Relaxed structures from a DFT study of these cases:
- Ta (Im-3m)
- pseudomorphic Ta on bare TiN(100)

They can include metastable forms and reference structures, such as a clean host or a free molecule. Learned potentials proposed many of the starting structures, and made any amorphous part.

Whole layers (N8TaTi8), relaxed in r2SCAN+rVV10 with the first 4 atoms held:
17
Lattice="2.4854 -1.6569 0 1.6569 2.4854 0 0 0 36.8" pbc="T T F"
Ti 0 0 2
N 2.071 0.414 2
N 0 0 4.112
Ti 2.071 0.414 4.112
Ti 0 0 6.216
N 2.071 0.414 6.233
N 0 0 8.321
Ti 2.071 0.414 8.358
Ti 2.485 -1.657 10.447
N 2.071 0.414 10.443
Ti 2.071 0.415 12.524
N 2.485 -1.657 12.567
Ti 2.485 -1.657 14.685
N 2.071 0.415 14.659
Ti 2.07 0.415 16.735
N 2.484 -1.656 16.776
Ta 2.485 -1.657 18.833

Whole layers (N8TaTi8), relaxed in r2SCAN+rVV10 with the first 4 atoms held:
17
Lattice="2.4854 -1.6569 0 1.6569 2.4854 0 0 0 36.8" pbc="T T F"
Ti 0 0 2
N 2.071 0.414 2
N 0 0 4.112
Ti 2.071 0.414 4.112
Ti 0 0 6.238
N 2.071 0.414 6.229
N 0.001 0 8.328
Ti 2.072 0.414 8.361
Ti 0.001 0 10.427
N 2.072 0.414 10.47
N 0.001 -0.001 12.569
Ti 2.072 0.414 12.584
N 2.072 0.414 14.636
Ti 0.001 -0.001 14.693
Ti 2.072 0.413 16.683
N 0.001 -0.001 17.133
Ta 0.83 1.242 18.914

Whole layers (N8TaTi8), relaxed in r2SCAN+rVV10 with the first 4 atoms held:
17
Lattice="2.4854 -1.6569 0 1.6569 2.4854 0 0 0 36.8" pbc="T T F"
Ti 0 0 2
N 2.071 0.414 2
N 0 0 4.112
Ti 2.071 0.414 4.112
Ti 0 0 6.239
N 2.071 0.414 6.229
N 0 0 8.328
Ti 2.071 0.414 8.361
Ti 0 0 10.426
N 2.071 0.414 10.47
N 0 0 12.57
Ti 2.071 0.414 12.584
N 2.071 0.414 14.635
Ti 0 0 14.693
Ti 2.071 0.414 16.683
N 0 0 17.133
Ta 1.243 -0.828 18.914

Whole layers (N8TaTi8), relaxed in PBEsol with the first 4 atoms held:
17
Lattice="2.4854 -1.6569 0 1.6569 2.4854 0 0 0 36.8" pbc="T T F"
Ti 0 0 2
N 2.071 0.414 2
N 0 0 4.112
Ti 2.071 0.414 4.112
Ti 0 0 6.2
N 2.071 0.414 6.215
N 0 0 8.287
Ti 2.071 0.414 8.326
Ti 0 0 10.395
N 2.071 0.414 10.4
N 0 0 12.504
Ti 2.071 0.414 12.466
Ti 0 0 14.611
N 2.071 0.414 14.579
Ti 2.071 0.414 16.622
N 0 0 16.701
Ta 0 0 18.727

Whole layers (N8TaTi8), relaxed in rev-vdW-DF2 with the first 4 atoms held:
17
Lattice="2.4854 -1.6569 0 1.6569 2.4854 0 0 0 36.8" pbc="T T F"
Ti 0 0 2
N 2.071 0.414 2
N 0 0 4.112
Ti 2.071 0.414 4.112
Ti 0 0 6.221
N 2.071 0.414 6.238
N 0 0 8.328
Ti 2.071 0.414 8.367
Ti 0 0 10.456
N 2.071 0.414 10.458
Ti 2.071 0.414 12.543
N 0 0 12.583
Ti 0 0 14.707
N 2.071 0.414 14.676
Ti 2.071 0.414 16.742
N 0 0 16.814
Ta 0 0 18.864

Whole layers (N8TaTi8), relaxed in RPBE with the first 4 atoms held:
17
Lattice="2.4854 -1.6569 0 1.6569 2.4854 0 0 0 36.8" pbc="T T F"
Ti 0 0 2
N 2.071 0.414 2
N 0 0 4.112
Ti 2.071 0.414 4.112
Ti 0 0 6.26
N 2.071 0.414 6.275
N 0 0 8.401
Ti 2.071 0.414 8.436
Ti 0 0 10.562
N 2.071 0.414 10.559
N 0 0 12.72
Ti 2.071 0.414 12.675
N 2.071 0.414 14.848
Ti 0 0 14.875
Ti 2.071 0.414 16.948
N 0 0 17.014
Ta 0 0 19.091

Whole layers (N8Ta2Ti8), relaxed in r2SCAN+rVV10 with the first 4 atoms held:
18
Lattice="2.4854 -1.6569 0 1.6569 2.4854 0 0 0 36.8" pbc="T T F"
Ti 0 0 2
N 2.071 0.414 2
N 0 0 4.112
Ti 2.071 0.414 4.112
Ti 0 0 6.219
N 2.072 0.414 6.233
N 0.001 -0.001 8.316
Ti 2.073 0.413 8.367
Ti 0.003 -0.002 10.434
N 2.073 0.413 10.454
Ti 2.074 0.413 12.527
N 0.003 -0.002 12.566
Ti 0.004 -0.002 14.709
N 2.074 0.412 14.661
Ti 2.075 0.412 16.735
N 0.01 -0.007 16.773
Ta 0.031 -0.021 18.913
Ta 2.341 0.235 20.918

Whole layers (N8Ta2Ti8), relaxed in r2SCAN+rVV10 with the first 4 atoms held:
18
Lattice="2.4854 -1.6569 0 1.6569 2.4854 0 0 0 36.8" pbc="T T F"
Ti 0 0 2
N 2.071 0.414 2
N 0 0 4.112
Ti 2.071 0.414 4.112
N 2.071 0.413 6.233
Ti 1.656 2.484 6.219
N 1.656 2.483 8.316
Ti 2.07 0.412 8.367
Ti 1.655 2.482 10.434
N 2.069 0.411 10.454
Ti 2.069 0.411 12.527
N 1.655 2.482 12.566
N 2.069 0.41 14.66
Ti 1.654 2.481 14.709
Ti 2.068 0.409 16.734
N 1.65 2.474 16.772
Ta 1.635 2.452 18.913
Ta 1.889 0.14 20.92

Whole layers (N8Ta2Ti8), relaxed in PBEsol with the first 4 atoms held:
18
Lattice="2.4854 -1.6569 0 1.6569 2.4854 0 0 0 36.8" pbc="T T F"
Ti 0 0 2
N 2.071 0.414 2
N 0 0 4.112
Ti 2.071 0.414 4.112
Ti 0.001 0 6.206
N 2.072 0.414 6.215
N 0.002 -0.001 8.287
Ti 2.073 0.413 8.334
Ti 0.003 -0.002 10.387
N 2.074 0.413 10.411
N 0.003 -0.002 12.505
Ti 2.074 0.413 12.475
Ti 0.004 -0.002 14.63
N 2.074 0.412 14.585
Ti 2.076 0.411 16.627
N 0.01 -0.007 16.701
Ta 0.03 -0.02 18.815
Ta 2.312 0.254 20.789

Whole layers (N8Ta2Ti8), relaxed in rev-vdW-DF2 with the first 4 atoms held:
18
Lattice="2.4854 -1.6569 0 1.6569 2.4854 0 0 0 36.8" pbc="T T F"
Ti 0 0 2
N 2.071 0.414 2
N 0 0 4.112
Ti 2.071 0.414 4.112
Ti 0 0 6.225
N 2.071 0.414 6.238
N 0.001 0 8.325
Ti 2.072 0.414 8.376
Ti 0.001 -0.001 10.446
N 2.072 0.414 10.469
Ti 2.072 0.414 12.55
N 0.001 -0.001 12.582
Ti 0.001 -0.001 14.727
N 2.072 0.414 14.68
Ti 2.073 0.413 16.743
N 0.007 -0.004 16.815
Ta 0.025 -0.017 18.951
Ta 2.318 0.25 20.963

Whole layers (N8Ta2Ti8), relaxed in RPBE with the first 4 atoms held:
18
Lattice="2.4854 -1.6569 0 1.6569 2.4854 0 0 0 36.8" pbc="T T F"
Ti 0 0 2
N 2.071 0.414 2
N 0 0 4.112
Ti 2.071 0.414 4.112
Ti 0 0 6.256
N 2.071 0.414 6.276
N 0 0 8.39
Ti 2.072 0.414 8.449
Ti 0.001 -0.001 10.543
N 2.072 0.414 10.569
N 0.001 0 12.714
Ti 2.072 0.414 12.675
N 2.071 0.414 14.842
Ti 0 -0.001 14.897
Ti 2.071 0.414 16.934
N 0.004 -0.003 17.016
Ta 0.019 -0.013 19.177
Ta 2.288 0.27 21.248

Whole layers (N8Ta3Ti8), relaxed in r2SCAN+rVV10 with the first 4 atoms held:
19
Lattice="2.4854 -1.6569 0 1.6569 2.4854 0 0 0 36.8" pbc="T T F"
Ti 0 0 2
N 2.071 0.414 2
N 0 0 4.112
Ti 2.071 0.414 4.112
Ti 0 0 6.228
N 2.071 0.414 6.232
N 0 0 8.322
Ti 2.071 0.414 8.367
Ti 0 0 10.432
N 2.072 0.414 10.463
Ti 2.071 0.414 12.548
N 0.001 0 12.566
Ti 0.001 -0.001 14.709
N 2.072 0.413 14.662
Ti 2.074 0.412 16.725
N 0.004 -0.002 16.799
Ta 0.011 -0.008 18.894
Ta 2.15 0.362 21.07
Ta 0.294 -0.196 23.046

Whole layers (N8Ta3Ti8), relaxed in PBEsol with the first 4 atoms held:
19
Lattice="2.4854 -1.6569 0 1.6569 2.4854 0 0 0 36.8" pbc="T T F"
Ti 0 0 2
N 2.071 0.414 2
N 0 0 4.112
Ti 2.071 0.414 4.112
Ti 2.485 -1.657 6.213
N 2.071 0.414 6.214
N 2.485 -1.657 8.291
Ti 2.071 0.415 8.332
Ti 2.485 -1.656 10.386
N 2.07 0.415 10.417
N 2.484 -1.656 12.505
Ti 2.07 0.415 12.492
Ti 2.485 -1.656 14.628
N 2.071 0.415 14.586
Ti 2.072 0.414 16.621
N 0.002 -0.001 16.722
Ta 0.011 -0.007 18.794
Ta 2.168 0.35 20.928
Ta 0.32 -0.213 22.867

Whole layers (N8Ta3Ti8), relaxed in rev-vdW-DF2 with the first 4 atoms held:
19
Lattice="2.4854 -1.6569 0 1.6569 2.4854 0 0 0 36.8" pbc="T T F"
Ti 0 0 2
N 2.071 0.414 2
N 0 0 4.112
Ti 2.071 0.414 4.112
Ti 0 0 6.234
N 2.071 0.414 6.236
N 0 0 8.33
Ti 2.071 0.414 8.374
Ti 0 0 10.444
N 2.071 0.414 10.476
N 0 0 12.582
Ti 2.071 0.415 12.569
Ti 0.001 0 14.724
N 2.072 0.414 14.682
Ti 2.074 0.413 16.737
N 0.003 -0.002 16.839
Ta 0.013 -0.008 18.932
Ta 2.163 0.353 21.115
Ta 0.33 -0.22 23.092

Whole layers (N8Ta3Ti8), relaxed in RPBE with the first 4 atoms held:
19
Lattice="2.4854 -1.6569 0 1.6569 2.4854 0 0 0 36.8" pbc="T T F"
Ti 0 0 2
N 2.071 0.414 2
N 0 0 4.112
Ti 2.071 0.414 4.112
Ti 0 0 6.266
N 2.071 0.414 6.274
N 0 0 8.394
Ti 2.071 0.414 8.446
Ti 0.001 0 10.539
N 2.072 0.414 10.575
N 0.001 -0.001 12.711
Ti 2.071 0.414 12.696
N 2.072 0.413 14.841
Ti 0.001 -0.001 14.887
Ti 2.074 0.413 16.923
N 0.003 -0.002 17.04
Ta 0.01 -0.007 19.157
Ta 2.129 0.376 21.413
Ta 0.273 -0.182 23.448
